Relaxed structures from a DFT study of interstitial H in amorphous In-Ga oxide (In:Ga = 3:1)

They can include metastable forms and reference structures, such as a clean host or a free molecule. Learned potentials proposed many of the starting structures, and made any amorphous part.

A periodic cell (Ga18HIn54O108, charge -1), relaxed in HSE06:
181
Lattice="13.2593 0 0 0 13.2593 0 0 0 13.2593" pbc="T T T"
In 5.09 10.4 0.041
O 1.645 7.744 0.085
O 9.816 12.476 0.082
In 4.458 1.331 0.312
O 2.039 2.397 0.314
Ga 5.482 4.584 0.409
O 0.239 0.001 0.536
O 10.671 9.754 0.521
In 8.626 10.618 0.453
In 3.55 7.103 0.554
In 11.743 11.587 0.729
O 0.269 4.853 0.841
O 11.43 6.817 0.773
O 7.263 4.042 0.925
Ga 1.959 4.104 0.942
O 5.464 6.34 0.893
O 8.701 6.533 1.027
Ga 1.612 11.992 1.062
O 3.182 13.215 1.225
O 10.194 4.408 1.308
O 4.8 3.14 1.407
In 6.998 7.652 1.393
O 6.047 0.565 1.526
O 0.238 10.696 1.476
O 11.742 2.074 1.577
O 8.723 1.172 1.87
O 4.734 10.602 2.037
Ga 8.474 4.992 2.084
In 10.511 8.201 2.073
In 6.976 2.331 2.179
H 8.839 8.853 2.226
In 12.017 5.245 2.31
O 7.932 11.336 2.268
In 12.941 0.663 2.503
O 2.602 4.673 2.575
O 3.222 7.486 2.605
O 11.294 12.512 2.72
In 5.955 12.106 2.777
In 10.225 2.546 2.882
Ga 2.918 0.316 2.997
O 1.353 12.557 2.953
O 6.202 8.423 3.075
In 9.084 12.778 3.135
O 0.235 6.501 3.241
O 8.45 3.544 3.28
Ga 2.032 6.264 3.347
In 4.081 3.404 3.494
In 4.171 9.102 3.504
O 2.597 1.975 3.612
O 10.745 6.541 3.584
O 11.586 9.29 3.559
In 0.128 10.51 3.554
O 7.697 5.969 3.687
O 11.656 3.826 3.793
O 6.058 2.53 3.999
O 4.34 12.984 3.988
O 1.946 9.617 4.183
O 9.956 1.081 4.439
O 5.057 4.989 4.408
O 7.079 12.856 4.39
O 12.659 1.169 4.481
Ga 6.917 7.587 4.573
O 8.635 8.295 4.83
In 10.094 9.72 4.902
Ga 11.38 13.009 4.925
In 6.967 4.271 4.99
In 12.415 6.93 4.967
O 9.643 11.75 4.959
Ga 12.613 2.966 5.086
O 4.603 10.369 5.085
O 12.66 11.65 5.141
O 2.401 6.191 5.153
In 9.308 6.26 5.226
O 1.119 3.315 5.339
O 5.14 7.751 5.325
In 5.827 1.04 5.481
Ga 4.215 6.178 5.489
In 3.423 11.955 5.611
Ga 2.343 1.988 5.661
O 4.162 2.34 5.772
O 2.024 0.219 5.927
O 8.856 4.127 5.942
Ga 1.619 9.135 5.932
O 13.131 8.585 5.963
In 9.462 2.115 6.159
O 12.933 5.332 6.247
In 7.831 11.973 6.17
O 7.319 6.454 6.278
O 11.454 2.895 6.533
O 10.83 6.912 6.467
O 7.678 0.8 6.697
O 1.902 10.891 6.735
O 11.389 0.033 6.826
In 1.598 4.826 6.786
In 5.115 9.38 6.837
O 7.154 10.113 6.841
In 0.41 12.545 6.831
O 5.031 12.767 6.75
O 6.428 3.34 6.89
O 10.349 9.847 6.934
O 3.95 5.37 7.136
O 2.956 8.492 7.062
O 2.367 2.919 7.563
In 4.488 3.382 7.628
In 11.425 4.948 7.592
In 11.767 8.517 7.785
Ga 7.01 6.881 8.045
In 10.918 11.625 8.089
O 8.802 11.931 8.184
O 9.522 2.028 8.265
In 7.926 3.767 8.26
O 5.431 7.871 8.324
In 11.704 1.639 8.362
In 8.581 9.744 8.394
O 12.96 11.317 8.369
O 0.38 0.753 8.516
O 9.568 4.929 8.506
In 3.39 6.943 8.489
O 4.362 10.547 8.508
Ga 4.648 12.402 8.489
O 1.608 5.862 8.61
O 0.405 8.699 8.614
In 2.072 9.988 8.668
In 8.082 0.652 8.884
O 12.207 3.564 9.012
O 8.412 7.714 9.001
O 6.768 5.371 9.083
O 11.661 6.671 9.09
O 3.07 12.975 9.171
In 2.185 1.645 9.278
O 10.641 9.73 9.416
O 4.3 2.508 9.504
O 6.018 13.202 9.51
O 11.221 13.137 9.707
O 7.208 2.477 9.826
In 0.349 7.076 9.796
O 7.008 9.926 9.94
In 9.763 6.259 10
O 2.93 8.481 10.016
O 4.087 5.79 10.11
In 13.23 12.334 10.187
In 4.967 9.066 10.252
O 1.596 10.846 10.514
Ga 5.527 1.593 10.562
Ga 5.842 5.78 10.629
O 1.61 3.071 10.684
In 12.904 3.925 10.853
In 6.798 11.736 10.903
O 8.339 13.152 10.857
In 2.741 4.678 11.066
O 6.202 7.501 11.081
O 1.304 0.327 11.219
O 0.812 5.651 11.268
In 7.961 8.548 11.314
O 4.81 10.998 11.276
In 3.031 12.299 11.256
In 10.148 12.282 11.271
O 12.984 8.282 11.536
In 11.156 9.345 11.522
O 4.168 0.737 11.645
O 8.738 5.242 11.603
O 9.138 10.354 11.603
O 9.848 7.583 11.677
In 7.743 3.415 11.805
O 5.83 4.422 11.849
O 12.011 11.368 11.775
O 12.529 2.219 11.986
In 1.952 9.286 11.997
O 11.375 4.886 12.051
O 6.422 1.756 12.297
O 9.234 2.148 12.448
Ga 0.803 1.425 12.62
O 4.061 8.734 12.594
Ga 9.983 5.956 12.932
In 13.222 6.641 12.96
O 2.552 11.094 13.007
O 6.888 11.868 12.969
In 10.975 2.973 13.112
O 3.216 5.045 13.088
In 8.008 0.507 13.157
O 7.089 9.159 13.233

A periodic cell (Ga18HIn54O108, charge -1), relaxed in r2SCAN:
181
Lattice="13.2593 0 0 0 13.2593 0 0 0 13.2593" pbc="T T T"
In 4.981 10.371 0.057
O 9.78 12.474 0.077
In 4.589 1.274 0.195
O 1.565 7.783 0.204
Ga 5.404 4.534 0.478
In 3.442 7.028 0.534
In 8.51 10.65 0.474
O 0.101 13.216 0.521
O 1.394 2.306 0.752
O 0.168 4.855 0.761
O 11.434 6.881 0.791
O 7.258 4.14 0.937
O 5.365 6.295 0.899
In 11.618 11.684 0.91
O 3.143 0.015 1.041
Ga 1.834 4.088 0.979
Ga 1.479 11.951 1.004
O 10.138 4.545 1.147
O 10.351 9.824 1.102
O 8.752 6.776 1.26
In 6.84 7.618 1.313
O 11.741 2.108 1.442
O 6.071 0.543 1.526
O 4.861 3.095 1.531
O 0.117 10.641 1.457
O 8.705 1.128 1.889
Ga 8.491 5.043 2.124
O 4.63 10.61 2.051
In 6.983 2.348 2.176
In 0.225 1.251 2.331
In 12.004 5.243 2.266
In 10.437 8.105 2.251
O 7.848 11.255 2.349
O 2.477 4.603 2.638
O 3.237 7.423 2.617
Ga 2.987 0.233 2.845
In 10.258 2.419 2.815
In 5.934 12.075 2.788
O 1.385 12.531 2.85
O 11.144 12.488 2.858
O 6.203 8.447 3.043
O 8.534 3.546 3.249
O 0.21 6.517 3.205
In 9.008 12.721 3.235
Ga 2.001 6.258 3.349
O 2.46 1.863 3.493
In 4.01 3.34 3.523
In 4.151 9.074 3.502
In 0.149 10.483 3.531
O 10.698 6.417 3.567
O 11.631 3.798 3.692
O 11.681 9.082 3.737
O 7.646 5.918 3.755
O 4.326 12.974 3.945
O 6.092 2.512 4.016
O 1.978 9.594 4.191
O 12.764 1.328 4.293
O 8.778 8.281 4.337
O 9.988 1.069 4.428
O 5.014 4.962 4.392
O 7.031 12.883 4.413
Ga 6.965 7.62 4.526
Ga 11.579 13.136 4.674
In 12.385 7.014 4.916
In 10.108 9.768 4.916
In 6.928 4.227 4.973
Ga 12.61 3.146 5.081
O 4.657 10.351 5.077
O 9.486 11.696 5.059
O 12.68 11.652 5.086
O 2.374 6.244 5.158
In 9.313 6.221 5.233
O 1.173 3.322 5.279
O 5.173 7.718 5.3
In 5.852 1.092 5.533
Ga 4.199 6.175 5.467
Ga 2.287 1.918 5.593
In 3.414 11.914 5.551
O 4.083 2.362 5.657
O 2.011 0.172 5.933
Ga 1.67 9.08 5.945
O 8.774 4.104 6.019
O 12.852 5.201 6.032
In 9.485 2.06 6.15
O 13.2 8.524 6.062
In 7.706 11.927 6.197
O 7.471 6.7 6.309
O 11.438 2.914 6.502
O 10.832 6.922 6.451
O 11.465 0.096 6.691
O 7.705 0.799 6.713
In 1.568 4.83 6.707
O 1.918 10.853 6.728
O 5.035 12.759 6.696
In 5.116 9.311 6.844
O 7.167 9.995 6.839
In 0.395 12.485 6.82
O 6.356 3.259 6.897
O 10.333 9.807 6.946
O 3.949 5.343 7.11
O 3.012 8.443 7.076
O 2.352 2.86 7.577
In 4.423 3.359 7.635
In 11.448 4.996 7.578
In 11.813 8.571 7.83
In 10.864 11.703 7.927
Ga 7.096 6.922 8.109
In 7.942 3.752 8.229
O 8.767 11.913 8.178
In 11.724 1.664 8.346
O 9.56 2.024 8.276
O 12.867 11.259 8.311
O 1.529 5.904 8.441
O 5.449 7.824 8.378
In 8.589 9.736 8.449
Ga 4.63 12.402 8.436
O 0.341 0.676 8.541
In 3.393 6.838 8.544
O 4.373 10.546 8.492
O 9.604 4.908 8.57
O 0.431 8.749 8.702
In 2.154 9.951 8.665
In 8.135 0.63 8.899
O 12.345 3.595 8.931
O 6.779 5.354 9.054
O 11.711 6.693 9.074
O 8.464 7.707 9.136
O 3.066 12.988 9.145
In 2.088 1.604 9.278
O 10.635 9.761 9.401
O 6.061 13.212 9.361
O 4.302 2.563 9.644
O 11.168 13.1 9.666
O 7.229 2.476 9.835
In 0.431 7.063 9.798
O 2.934 8.412 10.022
O 7.024 9.954 10.002
O 4.065 5.627 10.13
In 9.93 6.121 10.159
In 13.173 12.256 10.166
In 4.986 8.989 10.283
Ga 5.619 1.541 10.53
O 1.581 10.839 10.482
Ga 5.839 5.771 10.603
O 1.65 2.985 10.785
In 13.046 4.001 10.791
In 6.61 11.802 10.921
O 8.287 13.108 10.889
O 6.212 7.455 11.137
O 1.291 0.286 11.233
In 3.382 4.015 11.223
In 3.011 12.255 11.246
O 0.843 5.705 11.281
In 8.005 8.508 11.308
O 4.73 10.862 11.266
In 10.118 12.214 11.255
In 11.207 9.332 11.394
O 13.041 8.355 11.539
O 4.586 0.296 11.572
O 8.619 5.369 11.744
O 9.926 7.59 11.737
O 9.241 10.261 11.705
O 12.451 2.237 11.802
O 11.283 4.984 11.842
O 11.98 11.325 11.83
In 7.732 3.483 11.866
O 5.729 4.411 11.869
In 1.888 9.247 11.999
O 6.47 1.805 12.314
O 9.227 2.182 12.437
H 3.711 2.57 12.423
Ga 0.622 1.374 12.568
O 4.01 8.66 12.606
In 13.193 6.668 12.918
In 10.98 3.064 12.999
Ga 9.982 6.025 13.023
O 2.496 11.047 13.016
O 6.825 11.853 12.99
In 8.024 0.514 13.155
O 3.18 4.927 13.2
O 7.039 9.142 13.216

A periodic cell (Ga18HIn54O108, charge -1), relaxed in HSE06:
181
Lattice="13.2593 0 0 0 13.2593 0 0 0 13.2593" pbc="T T T"
In 5.051 10.307 0.06
O 9.784 12.468 0.057
In 4.636 1.27 0.167
O 1.556 7.765 0.168
O 0.051 13.206 0.44
Ga 5.475 4.539 0.475
In 8.509 10.657 0.479
In 3.416 7.001 0.555
O 1.334 2.298 0.775
O 0.16 4.872 0.777
O 11.438 6.89 0.775
O 5.357 6.291 0.894
In 11.589 11.669 0.907
O 3.162 0.044 0.963
Ga 1.811 4.076 0.982
O 7.29 4.136 0.962
Ga 1.42 11.962 0.964
O 10.15 4.567 1.151
O 10.32 9.845 1.162
O 8.752 6.778 1.27
In 6.843 7.598 1.306
O 11.667 2.107 1.427
O 6.074 0.571 1.536
O 4.901 3.121 1.521
O 0.082 10.667 1.494
O 8.699 1.128 1.9
O 4.679 10.594 2.035
Ga 8.512 5.04 2.136
In 0.097 1.182 2.248
In 6.996 2.351 2.207
In 10.473 8.098 2.233
In 12.001 5.25 2.269
O 7.84 11.294 2.338
O 2.481 4.609 2.63
O 3.211 7.425 2.631
Ga 2.995 0.26 2.753
In 10.256 2.421 2.848
In 5.931 12.101 2.775
O 11.144 12.536 2.839
O 1.358 12.646 2.761
O 6.191 8.395 3.033
O 0.208 6.499 3.239
In 9.01 12.729 3.236
O 8.549 3.54 3.257
Ga 2 6.242 3.379
O 2.611 1.905 3.475
In 4.071 3.413 3.475
In 4.16 9.071 3.473
In 0.105 10.429 3.544
O 10.7 6.429 3.568
O 11.662 3.795 3.686
O 11.64 9.091 3.745
O 7.653 5.893 3.77
O 4.271 12.919 3.885
O 6.082 2.533 4.044
O 12.765 1.337 4.242
O 1.94 9.596 4.192
O 9.99 1.064 4.448
O 5.025 4.973 4.436
O 8.736 8.259 4.403
O 6.999 12.902 4.42
Ga 6.941 7.584 4.528
Ga 11.602 13.145 4.663
In 12.394 6.955 4.95
In 10.062 9.747 4.917
In 6.924 4.236 5.022
O 9.45 11.668 5.028
Ga 12.624 3.131 5.087
O 4.61 10.32 5.068
O 12.712 11.671 5.054
O 2.381 6.168 5.18
In 9.3 6.232 5.233
O 5.174 7.717 5.309
Ga 2.332 1.844 5.382
O 1.176 3.23 5.389
Ga 4.197 6.18 5.513
In 3.407 11.905 5.524
In 5.843 1.11 5.569
O 4.07 2.319 5.782
O 2.004 0.151 5.885
O 8.771 4.087 6.031
Ga 1.658 9.093 5.951
O 12.867 5.153 6.058
O 13.195 8.494 6.055
In 9.479 2.063 6.157
In 7.703 11.944 6.183
O 7.452 6.647 6.318
O 10.835 6.868 6.445
O 11.435 2.893 6.495
O 11.498 0.069 6.678
O 7.692 0.806 6.715
O 1.92 10.856 6.737
O 5.014 12.745 6.675
In 1.57 4.781 6.771
In 5.104 9.322 6.831
O 7.147 10.034 6.847
In 0.404 12.49 6.814
O 6.345 3.285 6.935
O 10.346 9.8 6.932
O 3.003 8.453 7.078
O 4.008 5.384 7.161
In 11.439 4.964 7.584
In 4.414 3.384 7.686
O 2.366 3.057 7.817
In 11.805 8.561 7.811
In 10.884 11.694 7.928
Ga 7.087 6.926 8.109
O 8.795 11.922 8.139
In 7.932 3.763 8.241
In 11.734 1.646 8.329
O 9.58 1.989 8.264
O 12.882 11.279 8.309
O 1.517 5.988 8.413
O 5.455 7.848 8.361
In 8.576 9.764 8.437
Ga 4.626 12.421 8.421
O 0.352 0.689 8.526
O 4.379 10.561 8.491
O 9.609 4.88 8.592
In 3.39 6.848 8.569
O 0.403 8.763 8.709
In 2.143 9.936 8.663
In 8.153 0.618 8.894
O 12.343 3.576 8.933
O 6.798 5.378 9.089
O 11.682 6.696 9.056
O 8.451 7.74 9.113
O 3.096 13.036 9.169
In 2.07 1.62 9.303
O 6.074 13.221 9.337
O 10.62 9.773 9.38
O 4.342 2.59 9.703
O 11.184 13.076 9.669
O 7.265 2.474 9.832
In 0.389 7.065 9.783
O 2.974 8.439 10.024
O 7.044 10.009 10.012
O 4.059 5.632 10.16
In 9.912 6.121 10.153
In 5.02 9.043 10.206
In 13.18 12.232 10.173
Ga 5.642 1.54 10.524
O 1.607 10.837 10.467
Ga 5.831 5.802 10.619
In 13.036 3.98 10.789
O 1.642 2.935 10.9
In 6.571 11.851 10.94
O 8.299 13.088 10.869
O 6.208 7.504 11.108
O 1.29 0.267 11.216
In 3.382 4.007 11.232
O 0.793 5.694 11.245
In 10.116 12.185 11.241
In 8.006 8.537 11.293
In 11.213 9.315 11.345
O 4.736 10.835 11.301
In 3.022 12.255 11.258
O 13.028 8.338 11.524
O 4.649 0.248 11.562
O 8.629 5.356 11.742
O 9.911 7.585 11.713
O 9.266 10.237 11.729
O 12.433 2.25 11.809
In 7.745 3.477 11.831
O 11.274 4.978 11.847
O 11.968 11.292 11.806
O 5.767 4.436 11.878
In 1.93 9.24 11.999
O 6.498 1.8 12.299
O 9.222 2.191 12.439
H 3.758 2.57 12.439
Ga 0.644 1.407 12.52
O 3.988 8.651 12.683
In 13.191 6.656 12.897
In 10.961 3.077 12.992
Ga 9.983 6.023 13.016
O 2.431 11.06 12.996
O 6.855 11.863 12.99
In 8.055 0.523 13.157
O 3.128 4.922 13.187
O 7.052 9.135 13.232
